Relaxed structures: P21/c MoO2(10-1) on F-43m CdSe(110)

4 cells of MoO2(10-1) on 4 of CdSe(110), with [111] along [1-1-2]; the film is strained by +1.7% and −4.2% in the plane and +1.9% along its normal. The learned potential PET-MAD placed the film on the substrate, for up to three pairs of terminations. DFT then relaxed up to 6 Å on each side of the interface, with the rest of the substrate held and the rest of the film rigid, and the same atoms of each slab alone.

The interface (44 Cd, 40 Mo, 80 O and 44 Se atoms), relaxed in r2SCAN+rVV10:
208
Lattice="4.3211 6.1109 0 -12.9632 6.1109 0 0 0 50.4" pbc="T T F"
Se -2.155 1.693 7.441
Se -10.797 7.804 7.441
Se -6.476 7.804 7.441
Se -2.155 7.804 7.441
Cd 0.005 0.479 8.173
Cd -8.637 6.59 8.173
Cd -4.316 6.59 8.173
Cd 0.005 6.59 8.173
Cd -6.477 3.071 9.665
Cd -2.156 3.071 9.665
Cd 2.165 3.071 9.665
Cd -6.477 9.182 9.665
Se -8.639 4.598 9.835
Se -4.318 4.598 9.835
Se 0.003 4.598 9.835
Se -8.639 10.708 9.835
Se -2.156 1.574 11.903
Se -10.798 7.685 11.903
Se -6.477 7.685 11.903
Se -2.156 7.685 11.903
Cd 0.005 0.041 11.992
Cd -8.637 6.152 11.992
Cd -4.316 6.152 11.992
Cd 0.005 6.152 11.992
Cd -6.482 3.055 14.097
Cd -2.16 3.055 14.097
Cd 2.16 3.055 14.097
Se -8.642 4.583 14.097
Se -4.321 4.583 14.097
Se 0 4.583 14.097
Cd -6.482 9.166 14.097
Se -8.642 10.694 14.097
Cd 0 0 16.258
Se -2.16 1.528 16.258
Cd -8.642 6.111 16.258
Cd -4.321 6.111 16.258
Cd 0 6.111 16.258
Se -10.803 7.639 16.258
Se -6.482 7.639 16.258
Se -2.16 7.639 16.258
Cd -6.482 3.055 18.418
Cd -2.16 3.055 18.418
Cd 2.16 3.055 18.418
Se -8.642 4.583 18.418
Se -4.321 4.583 18.418
Se 0 4.583 18.418
Cd -6.482 9.166 18.418
Se -8.642 10.694 18.418
Cd 0 0 20.579
Se -2.16 1.528 20.579
Cd -8.642 6.111 20.579
Cd -4.321 6.111 20.579
Cd 0 6.111 20.579
Se -10.803 7.639 20.579
Se -6.482 7.639 20.579
Se -2.16 7.639 20.579
Cd -6.482 3.055 22.739
Cd -2.16 3.055 22.739
Cd 2.16 3.055 22.739
Se -8.642 4.583 22.739
Se -4.321 4.583 22.739
Se 0 4.583 22.739
Cd -6.482 9.166 22.739
Se -8.642 10.694 22.739
Cd -12.828 6.148 24.834
Cd -0.07 6.311 24.756
Se -2.073 1.513 24.91
Cd -8.633 6.103 24.863
Cd -4.456 6.134 24.875
Se -10.732 7.74 24.926
Se -2.316 7.666 24.922
Se -6.556 7.712 25.021
Se -4.446 4.149 26.652
Cd 2.168 3.535 26.803
Cd -2.052 3.116 27.043
Se -8.768 4.455 26.98
Se -0.078 4.87 26.964
Se -8.461 10.838 27.058
Cd -2.355 8.975 27.316
Cd -6.507 8.952 27.476
Cd -9.124 6.548 28.418
Cd 0.068 0.714 28.644
Cd -4.277 5.437 28.844
Se -10.841 8.372 29.046
Cd 0.108 6.278 29.192
Se -6.403 6.892 29.206
Se -2.434 7.25 29.284
Se -2.192 1.958 29.458
O 1.936 5.13 30.548
O -8.105 11.84 30.53
O -9.663 6.09 30.566
O -3.705 4.479 30.728
O -0.638 4.833 30.789
O -4.772 9.213 30.776
O -6.158 3.53 30.878
O -7.737 8.436 31.152
Mo -2.167 3.636 31.632
Mo -3.21 8.34 31.612
Mo -8.44 6.907 31.723
Mo 3.489 5.183 31.829
Mo -5.587 7.826 31.753
Mo -4.594 3.198 31.899
Mo 0.827 4.571 31.973
Mo -11.085 5.989 31.951
O -0.353 3.037 32.543
O -1.428 7.699 32.543
O 2.499 3.681 32.643
O -6.87 6.139 32.551
O -4.099 6.885 32.72
O -3.022 2.321 32.843
O -9.514 5.285 32.84
O -7.851 10.664 32.76
O -2.208 4.946 33.096
O 3.186 6.494 33.103
O -11.396 7.357 33.239
O -3.289 9.506 33.177
O -4.87 4.324 33.343
O 0.537 5.829 33.272
O -8.714 7.816 33.386
O -5.933 8.821 33.372
Mo -1.295 6.417 34.123
Mo -0.202 1.826 34.161
Mo -6.691 4.874 34.163
Mo -3.642 5.733 34.246
Mo -7.762 9.377 34.243
Mo 1.76 7.253 34.3
Mo -10.141 8.704 34.348
Mo -4.73 10.246 34.315
O 1.03 3.18 35.127
O -5.452 6.249 35.122
O -0.049 7.755 35.151
O -6.521 10.775 35.182
O -1.602 2.546 35.324
O -8.101 5.605 35.308
O -2.685 7.151 35.285
O -9.202 10.163 35.334
O 0.236 0.599 35.601
O -6.26 3.677 35.625
O -0.854 5.195 35.593
O -3.452 4.368 35.746
O -7.33 8.253 35.678
O 1.949 5.873 35.753
O -9.946 7.42 35.803
O -4.541 8.932 35.785
Mo -4.726 2.91 36.623
Mo 0.676 4.438 36.623
Mo -11.207 5.966 36.623
Mo -5.806 7.493 36.623
Mo -1.735 3.859 36.787
Mo 3.667 5.387 36.787
Mo -8.216 6.914 36.787
Mo -2.815 8.442 36.787
O -3.001 2.445 37.667
O 2.4 3.972 37.667
O -9.483 5.5 37.667
O -4.081 7.028 37.667
O -0.225 3.138 37.831
O -6.706 6.194 37.831
O -1.305 7.721 37.831
O -7.787 10.777 37.831
O -4.862 4.242 38.078
O 0.54 5.77 38.078
O -11.343 7.298 38.078
O -5.942 8.826 38.078
O -1.011 0.563 38.248
O -7.493 3.619 38.248
O -2.092 5.146 38.248
O -8.573 8.202 38.248
Mo -3.885 5.675 39.09
Mo 1.516 7.203 39.09
Mo -10.367 8.73 39.09
Mo -4.966 10.258 39.09
Mo 0.211 1.906 39.227
Mo -6.271 4.962 39.227
Mo -0.869 6.489 39.227
Mo -7.351 9.545 39.227
O -1.594 2.425 40.157
O -8.075 5.48 40.157
O -2.674 7.008 40.157
O -9.155 10.064 40.157
O 1.188 3.329 40.284
O -5.294 6.385 40.284
O 0.107 7.912 40.284
O -6.374 10.968 40.284
O -3.472 4.473 40.612
O 1.929 6 40.612
O -9.954 7.528 40.612
O -4.552 9.056 40.612
O 0.343 0.638 40.818
O -6.138 3.693 40.818
O -0.737 5.221 40.818
O -7.219 8.276 40.818
Mo -1.875 3.687 41.513
Mo 3.527 5.215 41.513
Mo -8.356 6.743 41.513
Mo -2.955 8.27 41.513
Mo -4.395 3.051 41.679
Mo 1.007 4.579 41.679
Mo -10.876 6.106 41.679
Mo -5.475 7.634 41.679
O -0.289 3.51 42.6
O -6.771 6.566 42.6
O -1.37 8.094 42.6
O -7.851 11.149 42.6
O -3.049 3.35 42.98
O 2.352 4.877 42.98
O -9.531 6.405 42.98
O -4.13 7.933 42.98

The strained slab of P21/c MoO2(10-1) alone (40 Mo and 80 O atoms), relaxed in r2SCAN+rVV10:
120
Lattice="4.3211 6.1109 0 -12.9632 6.1109 0 0 0 25.6" pbc="T T F"
O -3.419 3.19 6.54
O 1.982 4.718 6.54
O -9.901 6.245 6.54
O -4.5 7.773 6.54
O 0.213 0.356 7.003
O -6.269 3.411 7.003
O -0.867 4.939 7.003
O -7.349 7.994 7.003
Mo -2.111 3.722 7.763
Mo 3.291 5.25 7.763
Mo -8.592 6.778 7.763
Mo -3.191 8.305 7.763
Mo -4.662 3.083 7.986
Mo 0.74 4.611 7.986
Mo -11.143 6.139 7.986
Mo -5.742 7.667 7.986
O -0.387 3.091 8.682
O -6.869 6.146 8.682
O -1.468 7.674 8.682
O -7.949 10.729 8.682
O -3.043 2.291 8.88
O 2.358 3.818 8.88
O -9.525 5.346 8.88
O -4.124 6.874 8.88
O -2.28 4.922 9.264
O 3.121 6.449 9.264
O -8.762 7.977 9.264
O -3.36 9.505 9.264
O -4.915 4.337 9.376
O 0.486 5.865 9.376
O -11.396 7.393 9.376
O -5.995 8.921 9.376
Mo -0.238 1.799 10.277
Mo -6.72 4.855 10.277
Mo -1.318 6.383 10.277
Mo -7.8 9.438 10.277
Mo -3.69 5.688 10.399
Mo 1.712 7.215 10.399
Mo -10.171 8.743 10.399
Mo -4.77 10.271 10.399
O 0.994 3.166 11.234
O -5.488 6.221 11.234
O -0.087 7.749 11.234
O -6.568 10.804 11.234
O -1.645 2.542 11.423
O -8.127 5.597 11.423
O -2.725 7.125 11.423
O -9.207 10.18 11.423
O 0.195 0.604 11.706
O -6.287 3.66 11.706
O -0.885 5.188 11.706
O -7.367 8.243 11.706
O -3.495 4.357 11.869
O 1.906 5.884 11.869
O -9.977 7.412 11.869
O -4.576 8.94 11.869
Mo -4.762 2.911 12.717
Mo 0.639 4.439 12.717
Mo -11.244 5.967 12.717
Mo -5.842 7.494 12.717
Mo -1.771 3.86 12.881
Mo 3.63 5.388 12.881
Mo -8.253 6.915 12.881
Mo -2.851 8.443 12.881
O -3.038 2.446 13.761
O 2.364 3.973 13.761
O -9.519 5.501 13.761
O -4.118 7.029 13.761
O -0.261 3.139 13.925
O -6.743 6.195 13.925
O -1.341 7.722 13.925
O -7.823 10.778 13.925
O -4.898 4.243 14.172
O 0.503 5.771 14.172
O -11.38 7.299 14.172
O -5.978 8.827 14.172
O -1.048 0.564 14.342
O -7.529 3.62 14.342
O -2.128 5.147 14.342
O -8.61 8.203 14.342
Mo -3.922 5.676 15.184
Mo 1.479 7.204 15.184
Mo -10.403 8.732 15.184
Mo -5.002 10.259 15.184
Mo 0.174 1.907 15.32
Mo -6.307 4.963 15.32
Mo -0.906 6.49 15.32
Mo -7.388 9.546 15.32
O -1.63 2.426 16.251
O -8.112 5.481 16.251
O -2.71 7.009 16.251
O -9.192 10.065 16.251
O 1.151 3.33 16.378
O -5.331 6.386 16.378
O 0.071 7.913 16.378
O -6.411 10.969 16.378
O -3.508 4.473 16.706
O 1.893 6.001 16.706
O -9.99 7.529 16.706
O -4.589 9.057 16.706
O 0.307 0.639 16.912
O -6.175 3.694 16.912
O -0.773 5.222 16.912
O -7.255 8.277 16.912
Mo -1.911 3.688 17.607
Mo 3.49 5.216 17.607
Mo -8.393 6.743 17.607
Mo -2.991 8.271 17.607
Mo -4.431 3.052 17.773
Mo 0.97 4.58 17.773
Mo -10.913 6.107 17.773
Mo -5.511 7.635 17.773
O -0.326 3.511 18.694
O -6.807 6.567 18.694
O -1.406 8.095 18.694
O -7.888 11.15 18.694
O -3.086 3.351 19.074
O 2.315 4.878 19.074
O -9.568 6.406 19.074
O -4.166 7.934 19.074
